Relaxed structures from a DFT study of Al on Si's site at the threading edge (a-type) dislocation in SiC (P63mc)

They can include metastable forms and reference structures, such as a clean host or a free molecule. Learned potentials proposed many of the starting structures, and made any amorphous part.

Carriers that the clean core traps (240 C and 240 Si atoms, charge +1, net moment 1 μB), relaxed in r2SCAN:
480
Lattice="13.9724 -16.1839 0.0157 16.7774 16.1839 -0.0009 0 0 10.0766" pbc="T T T"
Si 3.009 -3.272 0.005
Si 8.903 -3.332 0.009
Si 11.851 -3.201 0.008
Si 9.946 -0.524 0.008
Si 12.959 -0.447 0.007
Si 16.017 -0.389 0.01
Si 23.341 -0.292 0.01
Si 4.05 2.11 0.011
Si 7.649 2.1 0.024
Si 10.848 2.243 0.004
Si 9.009 4.916 0.002
Si 4.807 -0.773 0.076
Si 7.112 -0.802 0.111
Si 19.164 -0.26 0.057
C 5.958 -3.474 1.849
C 19.724 2.582 1.848
C 14.845 -13.966 1.9
C 10.428 -11.253 1.889
C 13.496 -11.276 1.898
C 16.63 -11.31 1.908
C 8.998 -8.597 1.883
C 12.038 -8.607 1.893
C 15.118 -8.588 1.901
C 18.235 -8.56 1.907
C 21.333 -8.533 1.91
C 7.484 -6.012 1.876
C 10.504 -5.965 1.887
C 13.531 -5.905 1.896
C 16.618 -5.844 1.899
C 19.761 -5.717 1.912
C 22.894 -5.741 1.905
C 8.908 -3.366 1.884
C 3.023 -3.267 1.887
C 11.853 -3.225 1.896
C 14.887 -3.166 1.899
C 18.019 -3.057 1.903
C 24.613 -3.073 1.902
C 21.374 -2.908 1.893
C 7.298 -0.759 1.937
C 4.677 -0.682 1.927
C 1.835 -0.494 1.875
C 10.035 -0.545 1.887
C 12.973 -0.457 1.892
C 15.986 -0.393 1.898
C 26.522 -0.413 1.899
C 29.587 -0.445 1.898
C 23.413 -0.306 1.901
C 18.97 -0.147 1.889
C 4.107 2.099 1.897
C 7.507 2.06 1.905
C 10.777 2.215 1.895
C 28.514 2.249 1.892
C 13.881 2.298 1.886
C 25.491 2.304 1.88
C 16.855 2.395 1.867
C 22.597 2.483 1.853
C 5.821 4.819 1.894
C 8.978 4.891 1.902
C 12.103 4.977 1.893
C 15.158 5.036 1.883
C 24.196 5.024 1.875
C 18.153 5.109 1.874
C 21.182 5.13 1.878
C 22.724 7.644 1.877
C 10.468 7.68 1.893
C 13.563 7.699 1.887
C 16.611 7.717 1.882
C 19.651 7.689 1.878
C 21.2 10.213 1.874
C 18.177 10.328 1.882
C 12.055 10.39 1.887
C 15.138 10.377 1.885
C 16.817 13.03 1.886
C 13.763 13.063 1.886
Si 13.212 -14.86 2.527
Si 11.922 -12.162 2.525
Si 15.02 -12.183 2.524
Si 10.5 -9.493 2.524
Si 13.566 -9.495 2.526
Si 16.671 -9.492 2.527
Si 19.79 -9.506 2.526
Si 9 -6.861 2.523
Si 5.948 -6.822 2.521
Si 12.029 -6.839 2.525
Si 15.093 -6.787 2.526
Si 18.213 -6.71 2.528
Si 21.324 -6.673 2.53
Si 4.45 -4.252 2.514
Si 7.454 -4.296 2.515
Si 10.421 -4.214 2.522
Si 13.409 -4.121 2.524
Si 16.505 -4.039 2.526
Si 26.141 -4.006 2.531
Si 22.969 -3.917 2.534
Si 19.715 -3.843 2.538
Si 5.978 -1.774 2.511
Si 8.728 -1.622 2.521
Si 3.191 -1.505 2.533
Si 11.57 -1.44 2.521
Si 14.559 -1.379 2.516
Si 17.669 -1.269 2.506
Si 24.905 -1.304 2.537
Si 28.001 -1.348 2.531
Si 5.714 0.976 2.471
Si 9.283 1.176 2.506
Si 2.372 1.255 2.506
Si 12.437 1.319 2.514
Si 15.47 1.389 2.51
Si 26.928 1.358 2.526
Si 18.394 1.53 2.488
Si 23.938 1.452 2.529
Si 4.211 3.916 2.502
Si 7.421 3.897 2.502
Si 10.592 4.02 2.512
Si 13.68 4.091 2.515
Si 25.653 4.073 2.522
Si 16.697 4.161 2.51
Si 22.661 4.23 2.525
Si 19.675 4.294 2.522
Si 8.929 6.727 2.516
Si 12.034 6.781 2.517
Si 15.1 6.811 2.517
Si 18.128 6.844 2.519
Si 21.182 6.847 2.522
Si 24.234 6.762 2.521
Si 19.666 9.414 2.52
Si 10.479 9.501 2.516
Si 13.588 9.485 2.517
Si 16.64 9.472 2.519
Si 15.259 12.147 2.518
Si 18.269 12.078 2.52
Si 17.062 14.804 2.516
Si 21.802 -1.167 2.595
Si 21.123 1.79 2.624
C 5.956 -1.864 4.327
C 13.262 -14.866 4.426
C 11.944 -12.17 4.42
C 15.038 -12.187 4.424
C 10.508 -9.503 4.415
C 13.574 -9.501 4.422
C 16.678 -9.493 4.429
C 19.793 -9.517 4.435
C 9.002 -6.875 4.406
C 12.028 -6.852 4.416
C 5.943 -6.835 4.401
C 15.09 -6.794 4.426
C 18.216 -6.713 4.435
C 21.326 -6.68 4.437
C 4.443 -4.282 4.387
C 7.455 -4.329 4.391
C 10.417 -4.241 4.405
C 13.389 -4.136 4.419
C 16.489 -4.046 4.43
C 26.161 -4.013 4.432
C 22.97 -3.923 4.446
C 19.726 -3.825 4.444
C 8.753 -1.7 4.402
C 3.234 -1.528 4.407
C 11.525 -1.468 4.415
C 14.498 -1.406 4.412
C 28.06 -1.36 4.424
C 17.59 -1.318 4.397
C 24.976 -1.308 4.421
C 21.949 -1.235 4.403
C 5.659 1.057 4.416
C 9.259 1.176 4.423
C 2.41 1.259 4.417
C 12.383 1.308 4.42
C 26.979 1.346 4.419
C 15.409 1.379 4.414
C 23.989 1.427 4.409
C 18.314 1.558 4.399
C 21.148 1.643 4.385
C 4.215 3.925 4.412
C 7.412 3.87 4.416
C 10.578 4.009 4.416
C 13.66 4.077 4.415
C 25.667 4.059 4.415
C 16.677 4.153 4.409
C 22.672 4.207 4.401
C 19.667 4.256 4.4
C 8.922 6.713 4.419
C 12.029 6.771 4.417
C 15.095 6.801 4.412
C 18.125 6.829 4.403
C 21.178 6.831 4.399
C 24.237 6.754 4.406
C 19.663 9.4 4.398
C 10.48 9.492 4.421
C 13.594 9.477 4.414
C 16.647 9.462 4.406
C 15.283 12.136 4.409
C 18.286 12.066 4.4
C 17.116 14.788 4.411
Si 14.879 -13.971 5.048
Si 10.445 -11.261 5.045
Si 13.513 -11.283 5.045
Si 16.637 -11.315 5.041
Si 9.001 -8.604 5.043
Si 12.042 -8.616 5.044
Si 15.118 -8.597 5.045
Si 18.236 -8.575 5.047
Si 21.332 -8.55 5.049
Si 7.479 -6.032 5.042
Si 10.497 -5.982 5.044
Si 13.518 -5.919 5.044
Si 16.607 -5.856 5.047
Si 19.759 -5.74 5.047
Si 5.953 -3.521 5.045
Si 8.895 -3.423 5.049
Si 3.048 -3.282 5.034
Si 11.82 -3.244 5.043
Si 14.848 -3.183 5.045
Si 4.79 -0.701 5.002
Si 12.889 -0.469 5.049
Si 26.607 -0.42 5.046
Si 23.526 -0.317 5.035
Si 7.493 2.016 5.039
Si 4.109 2.111 5.023
Si 10.745 2.209 5.04
Si 28.556 2.241 5.048
Si 13.83 2.29 5.044
Si 25.533 2.293 5.049
Si 19.734 2.526 5.049
Si 22.617 2.46 5.039
Si 5.819 4.805 5.032
Si 8.966 4.866 5.029
Si 12.087 4.966 5.035
Si 15.141 5.031 5.039
Si 24.206 5.021 5.044
Si 18.15 5.097 5.042
Si 21.181 5.11 5.034
Si 22.72 7.634 5.04
Si 10.467 7.664 5.035
Si 13.563 7.692 5.037
Si 16.613 7.71 5.038
Si 19.651 7.68 5.038
Si 21.198 10.199 5.039
Si 18.188 10.321 5.036
Si 12.069 10.382 5.037
Si 15.153 10.369 5.037
Si 16.853 13.021 5.036
Si 13.803 13.056 5.034
Si 22.903 -5.762 5.053
Si 17.992 -3.079 5.054
Si 24.652 -3.076 5.052
Si 21.403 -2.938 5.079
Si 7.267 -1.023 5.098
Si 9.957 -0.562 5.064
Si 1.915 -0.503 5.057
Si 29.659 -0.453 5.053
Si 15.848 -0.377 5.053
Si 18.619 -0.07 5.132
Si 16.792 2.409 5.054
C 14.866 -13.967 6.942
C 13.504 -11.271 6.934
C 16.628 -11.307 6.937
C 10.44 -11.248 6.93
C 9.005 -8.58 6.923
C 12.04 -8.598 6.931
C 15.116 -8.587 6.938
C 18.235 -8.575 6.945
C 21.333 -8.545 6.947
C 7.485 -6 6.916
C 10.495 -5.948 6.925
C 13.521 -5.898 6.934
C 16.614 -5.848 6.943
C 19.752 -5.739 6.947
C 5.953 -3.499 6.906
C 8.87 -3.351 6.914
C 3.041 -3.28 6.904
C 11.815 -3.22 6.927
C 14.86 -3.165 6.934
C 18.002 -3.071 6.946
C 24.6 -3.063 6.947
C 5.132 -0.784 6.875
C 6.771 -0.807 6.889
C 2.036 -0.509 6.939
C 9.804 -0.549 6.941
C 12.867 -0.466 6.934
C 29.679 -0.451 6.941
C 15.904 -0.408 6.93
C 26.601 -0.42 6.936
C 18.937 -0.31 6.9
C 23.553 -0.335 6.911
C 4.108 2.115 6.927
C 7.584 2.091 6.937
C 10.793 2.23 6.935
C 28.543 2.247 6.936
C 13.873 2.296 6.934
C 25.52 2.301 6.933
C 16.862 2.37 6.933
C 22.631 2.544 6.896
C 19.741 2.575 6.903
C 5.83 4.799 6.933
C 8.994 4.903 6.924
C 12.108 4.987 6.928
C 15.163 5.035 6.926
C 18.159 5.117 6.917
C 24.208 5.053 6.92
C 21.182 5.171 6.9
C 10.469 7.686 6.93
C 13.567 7.706 6.927
C 16.615 7.726 6.92
C 19.648 7.709 6.913
C 22.724 7.668 6.915
C 21.197 10.222 6.912
C 18.183 10.337 6.915
C 12.054 10.398 6.93
C 15.147 10.385 6.923
C 16.848 13.032 6.919
C 13.78 13.066 6.923
C 22.88 -5.731 6.952
C 21.309 -2.87 6.967
Si 4.579 -2.492 7.545
Si 22.331 0.845 7.538
Si 21.197 3.48 7.549
Si 16.522 -13.11 7.57
Si 13.358 -13.049 7.568
Si 11.991 -10.369 7.565
Si 15.083 -10.39 7.566
Si 18.228 -10.431 7.568
Si 8.966 -10.313 7.564
Si 7.49 -7.713 7.562
Si 10.522 -7.703 7.564
Si 13.567 -7.691 7.565
Si 16.661 -7.672 7.566
Si 19.776 -7.612 7.568
Si 22.876 -7.587 7.571
Si 5.957 -5.182 7.563
Si 8.962 -5.096 7.567
Si 11.966 -5.005 7.563
Si 15.022 -4.967 7.564
Si 18.132 -4.891 7.566
Si 24.491 -4.864 7.567
Si 21.31 -4.778 7.573
Si 7.341 -2.546 7.569
Si 10.244 -2.33 7.564
Si 13.253 -2.257 7.563
Si 16.326 -2.202 7.565
Si 26.259 -2.192 7.566
Si 19.511 -2.079 7.56
Si 23.08 -2.08 7.567
Si 3.757 0.341 7.567
Si 8.086 0.338 7.587
Si 0.562 0.446 7.56
Si 11.227 0.454 7.571
Si 14.28 0.519 7.572
Si 25.162 0.538 7.567
Si 28.212 0.48 7.57
Si 17.27 0.615 7.587
Si 20.116 0.897 7.55
Si 5.838 2.928 7.57
Si 9.122 3.094 7.559
Si 12.273 3.196 7.562
Si 27.076 3.173 7.567
Si 15.312 3.265 7.568
Si 24.132 3.325 7.56
Si 18.252 3.392 7.562
Si 7.387 5.775 7.555
Si 10.518 5.864 7.555
Si 13.612 5.921 7.558
Si 16.641 5.977 7.559
Si 19.661 5.996 7.559
Si 22.717 5.957 7.56
Si 21.19 8.512 7.559
Si 12.021 8.599 7.555
Si 15.098 8.615 7.556
Si 18.143 8.595 7.556
Si 19.729 11.16 7.556
Si 13.636 11.287 7.554
Si 16.705 11.264 7.555
Si 18.424 13.902 7.555
Si 15.383 13.96 7.553
C 8.953 -10.31 9.446
C 7.492 -7.698 9.442
C 5.962 -5.151 9.434
C 8.98 -5.078 9.449
C 4.522 -2.478 9.428
C 7.4 -2.503 9.435
C 3.566 0.37 9.435
C 8.287 0.378 9.443
C 20.406 0.889 9.432
C 22.038 0.855 9.428
C 15.362 3.275 9.448
C 24.096 3.325 9.432
C 18.294 3.39 9.427
C 21.2 3.527 9.416
C 16.655 5.98 9.443
C 19.664 6.011 9.437
C 22.72 5.973 9.437
C 21.195 8.523 9.44
C 15.096 8.621 9.449
C 18.139 8.601 9.444
C 19.715 11.166 9.445
C 16.687 11.273 9.448
C 18.373 13.914 9.446
C 15.332 13.968 9.448
C 14.433 -15.725 9.46
C 16.492 -13.1 9.473
C 13.319 -13.039 9.463
C 11.976 -10.361 9.457
C 15.071 -10.381 9.467
C 18.228 -10.429 9.474
C 10.523 -7.695 9.452
C 13.568 -7.679 9.461
C 16.665 -7.662 9.468
C 19.776 -7.597 9.475
C 22.877 -7.578 9.475
C 11.984 -4.987 9.458
C 15.041 -4.95 9.462
C 18.147 -4.873 9.468
C 24.476 -4.856 9.468
C 21.312 -4.77 9.477
C 10.298 -2.305 9.453
C 13.309 -2.238 9.459
C 16.383 -2.182 9.465
C 26.208 -2.186 9.466
C 19.572 -2.057 9.479
C 23.024 -2.083 9.47
C 11.344 0.476 9.452
C 14.39 0.532 9.458
C 25.027 0.548 9.462
C 28.123 0.488 9.462
C 17.444 0.609 9.453
C 5.844 2.889 9.468
C 9.158 3.111 9.466
C 12.319 3.211 9.458
C 27.035 3.183 9.453
C 7.39 5.78 9.462
C 10.532 5.876 9.459
C 13.628 5.931 9.452
C 12.019 8.608 9.454
C 13.617 11.295 9.45
Si 14.815 -13.962 10.086
Si 13.484 -11.265 10.085
Si 16.611 -11.302 10.088
Si 10.42 -11.238 10.082
Si 8.998 -8.572 10.081
Si 12.035 -8.59 10.083
Si 15.111 -8.58 10.084
Si 18.233 -8.571 10.085
Si 21.333 -8.538 10.088
Si 7.485 -5.976 10.081
Si 10.503 -5.939 10.082
Si 13.531 -5.887 10.082
Si 16.621 -5.838 10.081
Si 19.751 -5.74 10.087
Si 22.884 -5.733 10.082
Si 5.954 -3.435 10.064
Si 14.895 -3.149 10.082
Si 18.035 -3.052 10.079
Si 24.577 -3.051 10.08
Si 21.318 -2.906 10.065
Si 1.905 -0.497 10.068
Si 26.501 -0.406 10.086
Si 29.595 -0.441 10.087
Si 13.93 2.311 10.077
Si 25.465 2.315 10.077
Si 28.491 2.255 10.083
Si 16.927 2.384 10.068
Si 22.568 2.533 10.058
Si 19.815 2.569 10.058
Si 5.83 4.798 10.072
Si 12.129 4.999 10.077
Si 15.184 5.048 10.075
Si 18.183 5.122 10.074
Si 24.189 5.054 10.075
Si 21.187 5.193 10.082
Si 10.477 7.693 10.073
Si 13.572 7.716 10.074
Si 16.619 7.731 10.076
Si 19.652 7.724 10.078
Si 22.729 7.682 10.078
Si 21.202 10.244 10.078
Si 18.173 10.343 10.077
Si 12.048 10.407 10.07
Si 15.137 10.393 10.074
Si 16.812 13.044 10.076
Si 13.748 13.077 10.072

Carriers that the clean core traps (240 C and 240 Si atoms, charge +1, net moment 1 μB), relaxed in r2SCAN:
480
Lattice="13.9724 -16.1839 0.0157 16.7774 16.1839 -0.0009 0 0 10.0766" pbc="T T T"
Si 3.009 -3.272 0.006
Si 8.903 -3.333 0.009
Si 11.85 -3.201 0.008
Si 9.945 -0.524 0.007
Si 12.958 -0.447 0.006
Si 16.016 -0.388 0.009
Si 4.05 2.11 0.011
Si 7.648 2.1 0.024
Si 10.847 2.244 0.004
Si 9.009 4.916 0.002
Si 4.806 -0.773 0.077
Si 7.112 -0.803 0.111
Si 19.162 -0.26 0.056
C 5.958 -3.475 1.849
C 19.723 2.582 1.848
C 14.845 -13.966 1.9
C 10.429 -11.254 1.889
C 13.497 -11.275 1.898
C 16.63 -11.309 1.908
C 8.998 -8.598 1.882
C 12.038 -8.607 1.892
C 15.118 -8.588 1.9
C 18.235 -8.56 1.907
C 21.333 -8.532 1.91
C 7.484 -6.013 1.876
C 10.503 -5.965 1.887
C 13.53 -5.905 1.895
C 16.618 -5.843 1.899
C 19.761 -5.716 1.912
C 22.894 -5.741 1.905
C 8.907 -3.366 1.884
C 3.023 -3.267 1.887
C 11.852 -3.225 1.896
C 14.886 -3.166 1.899
C 18.018 -3.056 1.903
C 24.613 -3.073 1.902
C 21.374 -2.906 1.893
C 7.296 -0.76 1.937
C 4.676 -0.682 1.927
C 1.835 -0.494 1.875
C 10.034 -0.545 1.886
C 12.972 -0.457 1.892
C 15.985 -0.392 1.897
C 26.523 -0.413 1.899
C 29.588 -0.445 1.898
C 23.417 -0.306 1.901
C 18.964 -0.144 1.887
C 4.107 2.099 1.897
C 7.507 2.06 1.905
C 10.776 2.215 1.895
C 28.515 2.249 1.892
C 13.88 2.299 1.885
C 25.492 2.304 1.88
C 16.853 2.396 1.867
C 22.596 2.481 1.853
C 5.821 4.82 1.894
C 8.978 4.891 1.902
C 12.102 4.977 1.892
C 15.157 5.036 1.883
C 24.196 5.023 1.875
C 18.153 5.108 1.874
C 21.182 5.13 1.878
C 22.724 7.643 1.877
C 10.468 7.68 1.893
C 13.563 7.7 1.887
C 16.611 7.717 1.882
C 19.651 7.688 1.878
C 21.201 10.212 1.874
C 18.178 10.328 1.882
C 12.055 10.39 1.887
C 15.138 10.377 1.885
C 16.818 13.03 1.886
C 13.764 13.063 1.886
Si 13.213 -14.86 2.527
Si 11.923 -12.162 2.525
Si 15.02 -12.183 2.524
Si 10.501 -9.493 2.524
Si 13.566 -9.495 2.526
Si 16.672 -9.491 2.527
Si 19.79 -9.505 2.526
Si 9 -6.862 2.523
Si 5.948 -6.823 2.521
Si 12.029 -6.84 2.525
Si 15.093 -6.787 2.525
Si 18.213 -6.709 2.527
Si 21.324 -6.672 2.53
Si 4.45 -4.252 2.515
Si 7.454 -4.297 2.515
Si 10.42 -4.215 2.522
Si 13.409 -4.121 2.524
Si 16.505 -4.038 2.525
Si 26.142 -4.006 2.531
Si 22.969 -3.916 2.534
Si 19.715 -3.842 2.538
Si 5.976 -1.775 2.511
Si 8.727 -1.622 2.522
Si 3.19 -1.506 2.534
Si 11.569 -1.44 2.521
Si 14.557 -1.379 2.515
Si 17.666 -1.269 2.505
Si 24.907 -1.304 2.537
Si 28.002 -1.348 2.531
Si 5.714 0.974 2.471
Si 9.283 1.177 2.506
Si 2.372 1.255 2.506
Si 12.436 1.32 2.514
Si 15.469 1.39 2.51
Si 26.929 1.358 2.526
Si 18.392 1.532 2.488
Si 23.939 1.452 2.529
Si 4.211 3.916 2.502
Si 7.421 3.897 2.501
Si 10.592 4.021 2.511
Si 13.68 4.092 2.515
Si 25.653 4.073 2.521
Si 16.696 4.162 2.51
Si 22.661 4.228 2.524
Si 19.675 4.293 2.522
Si 8.928 6.728 2.516
Si 12.034 6.782 2.517
Si 15.1 6.812 2.517
Si 18.128 6.844 2.519
Si 21.182 6.846 2.522
Si 24.234 6.761 2.521
Si 19.666 9.413 2.52
Si 10.479 9.502 2.516
Si 13.588 9.486 2.517
Si 16.641 9.472 2.519
Si 15.259 12.147 2.518
Si 18.269 12.078 2.521
Si 17.063 14.804 2.516
Si 21.808 -1.166 2.596
Si 21.121 1.781 2.621
C 5.956 -1.865 4.328
C 13.262 -14.866 4.426
C 11.944 -12.171 4.42
C 15.038 -12.187 4.424
C 10.508 -9.503 4.415
C 13.575 -9.501 4.422
C 16.678 -9.493 4.429
C 19.793 -9.517 4.435
C 9.002 -6.875 4.406
C 12.028 -6.852 4.416
C 5.944 -6.835 4.401
C 15.09 -6.793 4.425
C 18.216 -6.713 4.434
C 21.326 -6.679 4.437
C 4.443 -4.282 4.387
C 7.455 -4.329 4.391
C 10.416 -4.241 4.405
C 13.389 -4.136 4.419
C 16.489 -4.046 4.43
C 26.161 -4.013 4.432
C 22.97 -3.923 4.446
C 19.725 -3.823 4.444
C 8.752 -1.699 4.401
C 3.234 -1.528 4.408
C 11.524 -1.468 4.415
C 14.497 -1.406 4.412
C 28.06 -1.36 4.424
C 17.588 -1.318 4.397
C 24.977 -1.307 4.422
C 21.95 -1.233 4.404
C 5.66 1.056 4.417
C 9.258 1.177 4.423
C 2.41 1.258 4.417
C 12.383 1.308 4.419
C 26.98 1.346 4.419
C 15.409 1.379 4.414
C 23.99 1.427 4.409
C 18.314 1.558 4.399
C 21.148 1.647 4.384
C 4.215 3.925 4.412
C 7.412 3.87 4.416
C 10.577 4.009 4.416
C 13.66 4.077 4.415
C 25.668 4.059 4.415
C 16.677 4.154 4.408
C 22.672 4.207 4.401
C 19.667 4.256 4.4
C 8.922 6.714 4.419
C 12.029 6.771 4.417
C 15.095 6.801 4.411
C 18.125 6.829 4.403
C 21.178 6.83 4.399
C 24.237 6.754 4.406
C 19.663 9.399 4.398
C 10.48 9.493 4.421
C 13.594 9.477 4.414
C 16.647 9.462 4.406
C 15.284 12.136 4.409
C 18.287 12.066 4.4
C 17.116 14.788 4.411
Si 14.88 -13.971 5.048
Si 10.446 -11.261 5.045
Si 13.513 -11.283 5.044
Si 16.637 -11.315 5.041
Si 9.001 -8.605 5.043
Si 12.042 -8.616 5.044
Si 15.118 -8.597 5.044
Si 18.236 -8.574 5.046
Si 21.332 -8.55 5.048
Si 7.479 -6.032 5.042
Si 10.497 -5.982 5.044
Si 13.518 -5.919 5.044
Si 16.607 -5.856 5.047
Si 19.759 -5.739 5.047
Si 5.953 -3.522 5.046
Si 8.895 -3.423 5.048
Si 3.048 -3.283 5.035
Si 11.819 -3.244 5.043
Si 14.848 -3.183 5.045
Si 4.79 -0.702 5.002
Si 12.887 -0.468 5.049
Si 26.608 -0.42 5.047
Si 23.527 -0.317 5.035
Si 7.494 2.016 5.039
Si 4.109 2.111 5.023
Si 10.744 2.21 5.039
Si 28.557 2.241 5.048
Si 13.83 2.29 5.044
Si 25.534 2.293 5.049
Si 19.733 2.525 5.05
Si 22.618 2.46 5.039
Si 5.819 4.806 5.032
Si 8.966 4.866 5.028
Si 12.087 4.966 5.035
Si 15.14 5.031 5.039
Si 24.206 5.02 5.043
Si 18.15 5.097 5.042
Si 21.181 5.109 5.034
Si 22.72 7.633 5.04
Si 10.467 7.664 5.034
Si 13.563 7.693 5.037
Si 16.613 7.71 5.038
Si 19.651 7.68 5.038
Si 21.198 10.198 5.039
Si 18.188 10.321 5.036
Si 12.069 10.382 5.037
Si 15.153 10.369 5.037
Si 16.853 13.021 5.036
Si 13.803 13.056 5.034
Si 22.903 -5.762 5.053
Si 17.992 -3.079 5.053
Si 24.652 -3.076 5.052
Si 21.403 -2.936 5.078
Si 7.266 -1.022 5.098
Si 9.956 -0.562 5.064
Si 1.915 -0.504 5.057
Si 29.66 -0.453 5.053
Si 15.847 -0.377 5.053
Si 18.618 -0.07 5.132
Si 16.791 2.409 5.054
C 14.867 -13.967 6.942
C 13.505 -11.271 6.934
C 16.628 -11.307 6.937
C 10.44 -11.248 6.93
C 9.006 -8.581 6.923
C 12.04 -8.598 6.931
C 15.116 -8.587 6.937
C 18.235 -8.574 6.945
C 21.333 -8.544 6.947
C 7.485 -6 6.916
C 10.495 -5.948 6.925
C 13.521 -5.898 6.934
C 16.613 -5.848 6.943
C 19.752 -5.738 6.947
C 5.953 -3.499 6.907
C 8.87 -3.351 6.914
C 3.041 -3.28 6.904
C 11.815 -3.22 6.926
C 14.86 -3.165 6.934
C 18.001 -3.071 6.945
C 24.6 -3.063 6.947
C 5.132 -0.784 6.876
C 6.771 -0.808 6.889
C 2.036 -0.509 6.939
C 9.803 -0.549 6.941
C 12.866 -0.465 6.933
C 29.68 -0.451 6.941
C 15.903 -0.408 6.93
C 26.601 -0.419 6.936
C 18.936 -0.309 6.9
C 23.554 -0.335 6.911
C 4.108 2.115 6.927
C 7.583 2.091 6.937
C 10.792 2.231 6.935
C 28.543 2.247 6.936
C 13.872 2.296 6.933
C 25.521 2.301 6.933
C 16.861 2.37 6.933
C 22.631 2.543 6.897
C 19.741 2.575 6.904
C 5.83 4.799 6.933
C 8.993 4.903 6.924
C 12.108 4.988 6.927
C 15.163 5.035 6.925
C 18.159 5.116 6.917
C 24.208 5.053 6.92
C 21.182 5.17 6.9
C 10.469 7.686 6.93
C 13.567 7.706 6.927
C 16.615 7.725 6.92
C 19.648 7.708 6.913
C 22.724 7.668 6.915
C 21.197 10.222 6.912
C 18.183 10.337 6.915
C 12.055 10.399 6.93
C 15.147 10.385 6.923
C 16.848 13.032 6.919
C 13.781 13.066 6.923
C 22.88 -5.731 6.952
C 21.308 -2.869 6.967
Si 4.579 -2.493 7.546
Si 22.331 0.845 7.538
Si 21.197 3.48 7.549
Si 16.522 -13.11 7.57
Si 13.359 -13.049 7.568
Si 11.991 -10.369 7.565
Si 15.083 -10.39 7.565
Si 18.228 -10.431 7.568
Si 8.966 -10.314 7.564
Si 7.49 -7.713 7.562
Si 10.522 -7.704 7.564
Si 13.567 -7.691 7.564
Si 16.66 -7.672 7.566
Si 19.776 -7.612 7.568
Si 22.876 -7.587 7.571
Si 5.957 -5.182 7.563
Si 8.962 -5.097 7.567
Si 11.966 -5.005 7.563
Si 15.021 -4.967 7.564
Si 18.131 -4.891 7.566
Si 24.491 -4.864 7.567
Si 21.31 -4.777 7.573
Si 7.341 -2.546 7.569
Si 10.244 -2.33 7.564
Si 13.252 -2.257 7.563
Si 16.325 -2.202 7.564
Si 26.26 -2.191 7.566
Si 19.51 -2.079 7.56
Si 23.08 -2.079 7.567
Si 3.757 0.341 7.567
Si 8.085 0.338 7.587
Si 0.562 0.446 7.56
Si 11.227 0.454 7.57
Si 14.279 0.519 7.572
Si 25.163 0.538 7.567
Si 28.212 0.48 7.57
Si 17.269 0.615 7.587
Si 20.116 0.897 7.55
Si 5.838 2.928 7.57
Si 9.122 3.094 7.559
Si 12.272 3.197 7.562
Si 27.077 3.173 7.567
Si 15.311 3.265 7.568
Si 24.133 3.325 7.56
Si 18.252 3.392 7.562
Si 7.387 5.776 7.554
Si 10.518 5.865 7.555
Si 13.612 5.922 7.558
Si 16.641 5.977 7.559
Si 19.66 5.995 7.559
Si 22.717 5.957 7.56
Si 21.19 8.511 7.559
Si 12.021 8.6 7.555
Si 15.098 8.615 7.556
Si 18.143 8.595 7.557
Si 19.729 11.16 7.556
Si 13.636 11.287 7.554
Si 16.705 11.264 7.555
Si 18.425 13.902 7.555
Si 15.383 13.96 7.553
C 8.953 -10.31 9.446
C 7.492 -7.698 9.442
C 5.962 -5.152 9.434
C 8.98 -5.079 9.449
C 4.523 -2.478 9.429
C 7.4 -2.504 9.435
C 3.566 0.37 9.435
C 8.286 0.378 9.443
C 20.406 0.89 9.431
C 22.038 0.854 9.428
C 15.361 3.276 9.447
C 24.097 3.324 9.432
C 18.294 3.39 9.427
C 21.2 3.526 9.416
C 16.655 5.98 9.443
C 19.664 6.011 9.437
C 22.72 5.973 9.437
C 21.195 8.522 9.44
C 15.096 8.621 9.449
C 18.139 8.601 9.444
C 19.715 11.166 9.445
C 16.688 11.273 9.449
C 18.373 13.914 9.446
C 15.333 13.968 9.448
C 14.433 -15.725 9.46
C 16.492 -13.1 9.473
C 13.319 -13.039 9.463
C 11.976 -10.361 9.457
C 15.072 -10.381 9.467
C 18.228 -10.428 9.474
C 10.523 -7.695 9.452
C 13.568 -7.679 9.461
C 16.665 -7.662 9.468
C 19.775 -7.596 9.475
C 22.877 -7.577 9.475
C 11.984 -4.987 9.458
C 15.041 -4.95 9.462
C 18.147 -4.872 9.468
C 24.476 -4.855 9.468
C 21.312 -4.769 9.477
C 10.298 -2.305 9.453
C 13.308 -2.238 9.459
C 16.383 -2.181 9.465
C 26.208 -2.185 9.466
C 19.572 -2.057 9.479
C 23.024 -2.082 9.47
C 11.344 0.476 9.451
C 14.389 0.532 9.458
C 25.028 0.548 9.462
C 28.124 0.488 9.462
C 17.443 0.609 9.453
C 5.844 2.889 9.468
C 9.158 3.112 9.466
C 12.318 3.212 9.458
C 27.035 3.183 9.452
C 7.389 5.781 9.461
C 10.531 5.877 9.459
C 13.627 5.931 9.452
C 12.019 8.608 9.454
C 13.617 11.295 9.45
Si 14.816 -13.962 10.086
Si 13.484 -11.264 10.085
Si 16.612 -11.302 10.088
Si 10.42 -11.238 10.082
Si 8.998 -8.573 10.081
Si 12.035 -8.59 10.082
Si 15.111 -8.58 10.084
Si 18.233 -8.57 10.085
Si 21.333 -8.538 10.088
Si 7.485 -5.977 10.081
Si 10.503 -5.94 10.082
Si 13.53 -5.887 10.082
Si 16.621 -5.838 10.081
Si 19.751 -5.739 10.087
Si 22.884 -5.733 10.082
Si 5.954 -3.435 10.064
Si 14.894 -3.148 10.082
Si 18.034 -3.052 10.079
Si 24.578 -3.051 10.08
Si 21.319 -2.905 10.065
Si 1.905 -0.497 10.069
Si 26.501 -0.406 10.086
Si 29.596 -0.441 10.087
Si 23.342 -0.292 10.087
Si 13.929 2.311 10.077
Si 25.466 2.315 10.077
Si 28.492 2.255 10.083
Si 16.926 2.384 10.068
Si 22.568 2.532 10.058
Si 19.815 2.569 10.058
Si 5.83 4.798 10.071
Si 12.128 5 10.076
Si 15.184 5.049 10.075
Si 18.183 5.122 10.074
Si 24.189 5.053 10.075
Si 21.187 5.192 10.082
Si 10.476 7.693 10.073
Si 13.571 7.716 10.074
Si 16.619 7.731 10.076
Si 19.652 7.724 10.078
Si 22.729 7.681 10.078
Si 21.202 10.244 10.078
Si 18.173 10.343 10.077
Si 12.048 10.407 10.07
Si 15.137 10.393 10.074
Si 16.813 13.044 10.076
Si 13.749 13.077 10.072
